Relaxed structures from a DFT study of a vacancy of Mg in MgO (Fm-3m)

They can include metastable forms, forms that only their symmetry keeps from distorting, and reference structures, such as a clean host or a free molecule. Many lattices were held, and may come from another functional. Learned potentials proposed many of the starting structures, and made any amorphous part.

A supercell with the defect (79 Mg and 80 O atoms, net moment 2 μB), relaxed in HSE06:
159
Lattice="4.2038 8.4076 -8.4076 8.4076 8.4076 4.2038 8.4076 -8.4076 4.2038" pbc="T T T"
Mg 4.202 6.264 -6.371
Mg 6.343 8.408 -6.374
O 6.297 6.311 -6.313
O 8.392 2.116 -4.203
Mg 10.563 2.051 -4.204
O 12.612 2.231 -4.203
O 2.102 4.204 -4.204
Mg 4.2 4.201 -4.208
O 6.298 4.214 -4.206
Mg 8.412 4.199 -4.21
O 10.498 4.225 -4.203
O 4.203 6.335 -4.225
Mg 6.3 6.308 -4.225
O 8.398 6.312 -4.212
Mg 10.505 6.31 -4.211
O 6.273 8.408 -4.229
Mg 8.407 8.408 -4.224
O 10.512 8.408 -4.207
O 8.399 10.504 -4.211
Mg 10.505 10.507 -4.211
O 10.498 12.591 -4.203
Mg 10.469 0 -2.166
Mg 12.61 2.145 -2.165
Mg 6.306 0.001 -2.103
O 8.39 0 -2.094
O 12.609 0 -2.106
O 2.096 2.099 -2.098
Mg 4.204 2.106 -2.091
O 6.306 2.11 -2.103
Mg 8.407 2.106 -2.114
O 10.516 2.099 -2.106
O 14.705 2.097 -2.109
O 4.205 4.214 -2.109
Mg 6.305 4.208 -2.103
O 8.407 4.213 -2.097
Mg 10.508 4.209 -2.111
O 12.608 4.227 -2.089
Mg 14.715 4.207 -2.112
O 6.305 6.317 -2.103
Mg 8.405 6.295 -2.122
O 10.5 6.317 -2.098
Mg 12.608 6.312 -2.095
O 14.709 6.309 -2.099
Mg 16.814 6.302 -2.089
Mg 6.306 8.408 -2.103
O 8.4 8.407 -2.134
Mg 10.518 8.408 -2.117
O 12.603 8.408 -2.094
Mg 14.708 8.408 -2.099
Mg 8.405 10.519 -2.12
O 10.5 10.499 -2.097
Mg 12.608 10.504 -2.095
O 14.709 10.507 -2.099
Mg 16.815 10.514 -2.088
Mg 10.507 12.607 -2.111
O 12.608 12.589 -2.09
Mg 14.715 12.609 -2.112
Mg 8.41 8.404 -0.121
Mg 6.31 -2.107 -0.003
O 8.415 -2.097 -0.008
Mg 10.514 -2.099 -0.016
O 2.224 0 -0.002
Mg 4.236 0 -0.002
O 6.314 0.001 -0.001
Mg 8.407 0.001 -0.012
O 10.54 0.001 -0.023
Mg 2.048 2.051 -0.002
O 4.219 2.116 -0.002
Mg 6.31 2.108 -0.003
O 8.415 2.098 -0.009
Mg 10.514 2.101 -0.015
O 12.611 2.074 -0.02
Mg 14.708 2.101 -0.02
Mg 4.199 4.199 0.004
O 6.312 4.213 0.001
Mg 8.41 4.201 0.002
O 10.51 4.204 -0.001
Mg 12.609 4.207 -0.004
O 14.707 4.195 -0.002
Mg 16.82 4.209 -0.005
Mg 6.31 6.307 0.018
O 8.408 6.332 0.018
Mg 10.506 6.307 0.014
O 12.604 6.31 0.007
Mg 14.709 6.3 0.002
O 16.8 6.292 0.001
Mg 18.97 6.357 0
O 10.479 8.407 0.022
Mg 12.612 8.408 0.011
O 14.705 8.408 0
Mg 16.783 8.408 0.001
O 18.795 8.408 0.001
Mg 10.505 10.507 0.015
O 12.604 10.506 0.007
Mg 14.709 10.516 0.002
Mg 12.609 0.001 0.12
O 4.204 -4.203 2.101
Mg 6.304 -4.201 2.111
O 8.411 -4.18 2.089
Mg 10.512 -4.199 2.11
Mg 4.204 -2.105 2.087
O 6.31 -2.098 2.098
Mg 8.411 -2.096 2.094
O 10.519 -2.09 2.096
Mg 12.614 -2.111 2.119
O 4.221 0 2.109
Mg 6.311 0.001 2.097
O 8.416 0.001 2.092
Mg 10.501 0.001 2.115
O 12.619 0.001 2.133
Mg 4.204 2.106 2.087
O 6.31 2.099 2.098
Mg 8.411 2.098 2.093
O 10.519 2.092 2.096
Mg 12.614 2.113 2.12
O 14.714 2.091 2.102
O 4.204 4.204 2.101
Mg 6.304 4.202 2.111
O 8.411 4.18 2.087
Mg 10.512 4.199 2.11
O 12.612 4.195 2.096
Mg 14.713 4.2 2.102
O 16.814 4.194 2.108
O 6.315 6.312 2.108
O 10.503 6.309 2.105
Mg 12.613 6.302 2.113
O 14.714 6.298 2.101
Mg 16.814 6.302 2.09
O 18.923 6.309 2.097
O 8.41 8.411 2.105
O 12.63 8.408 2.092
Mg 8.409 6.262 2.163
Mg 10.55 8.407 2.165
Mg 8.408 -4.167 4.204
O 10.521 -4.182 4.202
O 8.408 -2.087 4.203
Mg 10.514 -2.098 4.209
O 12.62 -2.096 4.21
Mg 8.408 0.001 4.203
O 10.507 0.001 4.206
Mg 12.612 0.001 4.223
O 14.746 -0.001 4.228
O 8.407 2.089 4.203
Mg 10.514 2.099 4.209
O 12.621 2.096 4.211
Mg 14.719 2.1 4.224
O 16.815 2.071 4.226
Mg 8.407 4.168 4.203
O 10.521 4.183 4.202
Mg 12.607 4.209 4.208
O 14.72 4.195 4.205
Mg 16.818 4.207 4.207
O 8.408 6.179 4.202
O 12.627 6.292 4.201
Mg 10.456 6.357 4.202
O 12.594 0 6.298
O 14.722 2.097 6.312
Mg 14.677 0 6.372
Mg 16.817 2.144 6.371
